Relaxed point defects in Ti3Ge (I-4)

Each is one defect in a periodic cell, named by the atoms that it adds and removes. Nearby atoms may have rearranged, and its site needn't be the most stable one. Unless it was free, the lattice is the bulk crystal's, which may come from another functional.

One interstitial He atom (Ge4HeTi12), relaxed in PBEsol with the lattice free:
17
Lattice="0 -0.0001 5.1315 5.0594 -5.0746 -7.6971 5.0674 5.0827 7.697" pbc="T T T"
He 5.098 -5.034 -4.99
Ti 7.006 -2.796 -3.755
Ti 5.991 -3.915 -1.492
Ti 1.159 -0.862 -0.984
Ti 6.564 -0.209 -0.036
Ge 4.762 -2.089 0.161
Ti 2.253 -1.853 1.298
Ge 7.229 -0.299 2.506
Ge 2.974 0.388 2.506
Ti 4.841 -1.425 2.705
Ti 5.362 1.514 2.704
Ti 9.043 0.952 4.148
Ti 3.639 0.299 5.095
Ge 5.441 2.179 5.292
Ti 7.95 1.942 6.43
Ti 3.199 2.886 6.508
Ti 4.213 4.005 8.771
